Relaxed structures: Fm-3m CaO(100) on I4/mmm Ba2PbO4(001)

8 cells of CaO(100) on 5 of Ba2PbO4(001), with [010] along [2-10]; the film is strained by +0.5% and +0.5% in the plane and +0.0% along its normal. The learned potential PET-MAD placed the film on the substrate, for up to three pairs of terminations. DFT then relaxed up to 6 Å on each side of the interface, with the rest of the substrate held and the rest of the film rigid, and the same atoms of each slab alone.

The interface (30 Ba, 64 Ca, 124 O and 15 Pb atoms), relaxed in r2SCAN+rVV10:
233
Lattice="4.3103 8.6206 0 -8.6206 4.3103 0 0 0 50.4" pbc="T T F"
O -0.006 0.004 6.842
O -4.316 4.314 6.842
O -0.006 4.314 6.842
O -4.316 8.624 6.842
O -0.006 8.624 6.842
Ba -2.156 2.153 7.06
Ba -6.466 6.463 7.06
Ba -2.156 6.463 7.06
Ba 2.155 6.463 7.06
Ba -2.156 10.774 7.06
Pb -0.002 0.002 8.969
O -0.011 2.157 8.959
O -6.468 4.306 8.961
Pb -4.312 4.312 8.969
O -2.158 4.306 8.961
Pb -0.002 4.312 8.969
O 2.152 4.306 8.961
O -4.321 6.467 8.959
O -0.011 6.467 8.959
Pb -4.312 8.623 8.969
O -2.158 8.616 8.961
Pb -0.002 8.623 8.969
O 2.152 8.616 8.961
O -4.321 10.777 8.959
O -0.011 10.777 8.959
Ba -2.162 2.151 10.892
Ba -6.473 6.462 10.892
Ba -2.162 6.462 10.892
Ba 2.148 6.462 10.892
Ba -2.162 10.772 10.892
O -0.002 0.007 11.126
O -4.312 4.317 11.126
O -0.002 4.317 11.126
O -4.312 8.628 11.126
O -0.002 8.628 11.126
O -2.155 2.155 13.425
O -6.466 6.465 13.425
O -2.155 6.465 13.425
O 2.155 6.465 13.425
O -2.155 10.776 13.425
Ba 0 0 13.669
Ba -4.31 4.31 13.669
Ba 0 4.31 13.669
Ba -4.31 8.621 13.669
Ba 0 8.621 13.669
O -4.31 2.155 15.586
Pb -2.155 2.155 15.586
O 0 2.155 15.586
O -6.466 4.31 15.586
O -2.155 4.31 15.586
O 2.155 4.31 15.586
Pb -6.466 6.465 15.586
O -4.31 6.465 15.586
Pb -2.155 6.465 15.586
O 0 6.465 15.586
Pb 2.155 6.465 15.586
O -2.155 8.621 15.586
O 2.155 8.621 15.586
O -4.31 10.776 15.586
Pb -2.155 10.776 15.586
Ba 0 0 17.503
Ba -4.31 4.31 17.503
Ba 0 4.31 17.503
Ba -4.31 8.621 17.503
Ba 0 8.621 17.503
O -2.155 2.155 17.747
O -6.466 6.465 17.747
O -2.155 6.465 17.747
O 2.155 6.465 17.747
O -2.155 10.776 17.747
O -0.115 0.154 20.004
O -4.255 8.416 19.987
O 0.029 8.555 20.039
O -4.102 4.389 20.138
O -0.2 4.309 20.177
Ba -2.111 2.204 20.298
Ba -2.167 6.414 20.301
Ba -6.46 6.468 20.283
Ba 2.061 6.483 20.284
Ba -2.087 10.761 20.272
O -4.316 10.758 21.915
O -6.484 4.329 21.975
O -6.451 8.602 21.996
O -4.229 2.176 22.121
Pb -4.307 8.608 22.115
O -2.15 8.63 22.104
Pb 4.293 8.6 22.136
Pb -0.004 8.629 22.185
O 2.135 8.577 22.237
O -0.076 2.127 22.344
Pb -4.288 4.324 22.323
O -0.037 6.468 22.35
Pb -0.011 4.296 22.373
O -4.271 6.477 22.378
O -2.152 4.317 22.779
Ba -2.255 10.858 24.015
Ba -2.27 1.859 24.141
Ba 2.327 6.286 24.068
Ba -6.5 6.379 24.076
Ba -2.099 6.837 24.16
O -4.178 8.828 24.277
O -0.132 8.825 24.33
O -4.355 12.681 24.283
O -4.856 4.261 24.391
O 0.607 4.251 24.424
Ca 3.944 8.068 26.67
Ca -3.831 8.919 26.676
O -2.55 11.094 26.733
Ca 1.526 3.729 26.834
Ca -5.678 4.588 26.776
O 2.672 5.847 26.773
Ca -0.404 9.963 26.822
O 0.666 1.551 26.873
O -4.821 6.784 26.856
Ca 0.529 6.873 26.948
O -1.649 7.8 26.857
O 1.781 9.077 26.867
O -3.601 3.49 27.042
Ca -1.478 2.605 27.121
O -0.559 4.771 27.111
Ca -2.68 5.662 27.093
Ca 0.671 1.429 29.233
O 1.68 3.646 29.235
O -5.842 4.649 29.217
Ca 2.79 5.797 29.194
Ca -4.831 6.859 29.222
O 0.608 6.88 29.242
Ca -1.604 7.937 29.246
O 3.877 7.926 29.199
O -3.737 9 29.194
Ca 1.724 8.982 29.248
O -0.479 10.022 29.216
Ca -2.637 11.127 29.163
O -1.514 2.519 29.329
Ca -3.739 3.555 29.315
Ca -0.45 4.716 29.349
O -2.668 5.763 29.316
O 0.607 1.451 31.637
Ca -1.548 2.529 31.637
O -3.704 3.606 31.637
Ca 1.684 3.606 31.637
Ca -5.859 4.684 31.637
O -0.471 4.684 31.637
Ca -2.626 5.761 31.637
O 2.762 5.761 31.637
O -4.781 6.839 31.637
Ca 0.607 6.839 31.637
O -1.548 7.917 31.637
Ca 3.839 7.917 31.637
Ca -3.704 8.994 31.637
O 1.684 8.994 31.637
Ca -0.471 10.072 31.637
O -2.626 11.149 31.637
Ca 0.607 1.451 34.033
O -1.548 2.529 34.033
Ca -3.704 3.606 34.033
O 1.684 3.606 34.033
O -5.859 4.684 34.033
Ca -0.471 4.684 34.033
O -2.626 5.761 34.033
Ca 2.762 5.761 34.033
Ca -4.781 6.839 34.033
O 0.607 6.839 34.033
Ca -1.548 7.917 34.033
O 3.839 7.917 34.033
O -3.704 8.994 34.033
Ca 1.684 8.994 34.033
O -0.471 10.072 34.033
Ca -2.626 11.149 34.033
O 0.607 1.451 36.43
Ca -1.548 2.529 36.43
O -3.704 3.606 36.43
Ca 1.684 3.606 36.43
Ca -5.859 4.684 36.43
O -0.471 4.684 36.43
Ca -2.626 5.761 36.43
O 2.762 5.761 36.43
O -4.781 6.839 36.43
Ca 0.607 6.839 36.43
O -1.548 7.917 36.43
Ca 3.839 7.917 36.43
Ca -3.704 8.994 36.43
O 1.684 8.994 36.43
Ca -0.471 10.072 36.43
O -2.626 11.149 36.43
Ca 0.607 1.451 38.826
O -1.548 2.529 38.826
Ca -3.704 3.606 38.826
O 1.684 3.606 38.826
O -5.859 4.684 38.826
Ca -0.471 4.684 38.826
O -2.626 5.761 38.826
Ca 2.762 5.761 38.826
Ca -4.781 6.839 38.826
O 0.607 6.839 38.826
Ca -1.548 7.917 38.826
O 3.839 7.917 38.826
O -3.704 8.994 38.826
Ca 1.684 8.994 38.826
O -0.471 10.072 38.826
Ca -2.626 11.149 38.826
O 0.606 1.451 41.203
Ca -1.547 2.528 41.211
O -3.705 3.607 41.203
Ca 1.686 3.606 41.211
Ca -5.857 4.683 41.211
O -0.472 4.684 41.203
Ca -2.624 5.761 41.211
O 2.761 5.762 41.203
O -4.782 6.839 41.203
Ca 0.608 6.838 41.211
O -1.549 7.917 41.203
Ca 3.841 7.916 41.211
Ca -3.702 8.994 41.211
O 1.683 8.994 41.203
Ca -0.469 10.071 41.211
O -2.627 11.149 41.203
O -1.548 2.526 43.541
O 1.684 3.604 43.541
O -5.859 4.682 43.541
O -2.626 5.759 43.541
O 0.607 6.837 43.541
O 3.839 7.914 43.541
O -3.704 8.992 43.541
O -0.471 10.069 43.541
Ca 0.608 1.449 43.569
Ca -3.702 3.604 43.569
Ca -0.469 4.681 43.569
Ca 2.764 5.759 43.569
Ca -4.779 6.837 43.569
Ca -1.547 7.914 43.569
Ca 1.686 8.992 43.569
Ca -2.624 11.147 43.569

The strained slab of Fm-3m CaO(100) alone (64 Ca and 64 O atoms), relaxed in r2SCAN+rVV10:
128
Lattice="4.3103 8.6206 0 -8.6206 4.3103 0 0 0 30.24" pbc="T T F"
O 0.603 1.449 6.813
Ca -1.552 2.526 6.792
O -3.708 3.604 6.813
Ca 1.681 3.604 6.792
Ca -5.862 4.681 6.792
O -0.475 4.682 6.813
Ca -2.63 5.759 6.792
O 2.758 5.759 6.813
O -4.785 6.837 6.813
Ca 0.603 6.837 6.792
O -1.553 7.914 6.813
Ca 3.836 7.914 6.792
Ca -3.707 8.992 6.792
O 1.68 8.992 6.813
Ca -0.474 10.069 6.792
O -2.63 11.147 6.813
Ca 0.603 1.449 9.145
O -1.553 2.527 9.135
Ca -3.708 3.604 9.145
O 1.68 3.604 9.135
O -5.863 4.682 9.135
Ca -0.475 4.682 9.145
O -2.63 5.76 9.135
Ca 2.758 5.759 9.145
Ca -4.785 6.837 9.145
O 0.603 6.837 9.135
Ca -1.552 7.914 9.145
O 3.835 7.915 9.135
O -3.708 8.992 9.135
Ca 1.68 8.992 9.145
O -0.475 10.07 9.135
Ca -2.63 11.147 9.145
O 0.603 1.45 11.526
Ca -1.553 2.527 11.526
O -3.708 3.605 11.526
Ca 1.68 3.605 11.526
Ca -5.863 4.683 11.526
O -0.475 4.683 11.526
Ca -2.63 5.76 11.526
O 2.758 5.76 11.526
O -4.785 6.838 11.526
Ca 0.603 6.838 11.526
O -1.553 7.915 11.526
Ca 3.835 7.915 11.526
Ca -3.708 8.993 11.526
O 1.68 8.993 11.526
Ca -0.475 10.07 11.526
O -2.63 11.148 11.526
Ca 0.603 1.45 13.922
O -1.553 2.527 13.922
Ca -3.708 3.605 13.922
O 1.68 3.605 13.922
O -5.863 4.683 13.922
Ca -0.475 4.683 13.922
O -2.63 5.76 13.922
Ca 2.758 5.76 13.922
Ca -4.785 6.838 13.922
O 0.603 6.838 13.922
Ca -1.553 7.915 13.922
O 3.835 7.915 13.922
O -3.708 8.993 13.922
Ca 1.68 8.993 13.922
O -0.475 10.07 13.922
Ca -2.63 11.148 13.922
O 0.603 1.45 16.319
Ca -1.553 2.527 16.319
O -3.708 3.605 16.319
Ca 1.68 3.605 16.319
Ca -5.863 4.683 16.319
O -0.475 4.683 16.319
Ca -2.63 5.76 16.319
O 2.758 5.76 16.319
O -4.785 6.838 16.319
Ca 0.603 6.838 16.319
O -1.553 7.915 16.319
Ca 3.835 7.915 16.319
Ca -3.708 8.993 16.319
O 1.68 8.993 16.319
Ca -0.475 10.07 16.319
O -2.63 11.148 16.319
Ca 0.603 1.45 18.715
O -1.553 2.527 18.715
Ca -3.708 3.605 18.715
O 1.68 3.605 18.715
O -5.863 4.683 18.715
Ca -0.475 4.683 18.715
O -2.63 5.76 18.715
Ca 2.758 5.76 18.715
Ca -4.785 6.838 18.715
O 0.603 6.838 18.715
Ca -1.553 7.915 18.715
O 3.835 7.915 18.715
O -3.708 8.993 18.715
Ca 1.68 8.993 18.715
O -0.475 10.07 18.715
Ca -2.63 11.148 18.715
O 0.602 1.45 21.092
Ca -1.551 2.527 21.1
O -3.709 3.605 21.092
Ca 1.682 3.604 21.1
Ca -5.861 4.682 21.1
O -0.476 4.683 21.092
Ca -2.629 5.759 21.1
O 2.757 5.76 21.092
O -4.786 6.838 21.092
Ca 0.604 6.837 21.1
O -1.553 7.915 21.092
Ca 3.837 7.915 21.1
Ca -3.706 8.992 21.1
O 1.679 8.993 21.092
Ca -0.473 10.07 21.1
O -2.631 11.148 21.092
O -1.553 2.525 23.43
O 1.68 3.602 23.43
O -5.863 4.68 23.43
O -2.63 5.758 23.43
O 0.603 6.835 23.43
O 3.835 7.913 23.43
O -3.708 8.99 23.43
O -0.475 10.068 23.43
Ca 0.604 1.447 23.458
Ca -3.706 3.602 23.458
Ca -0.473 4.68 23.458
Ca 2.76 5.757 23.458
Ca -4.784 6.835 23.458
Ca -1.551 7.913 23.458
Ca 1.682 8.99 23.458
Ca -2.628 11.145 23.458
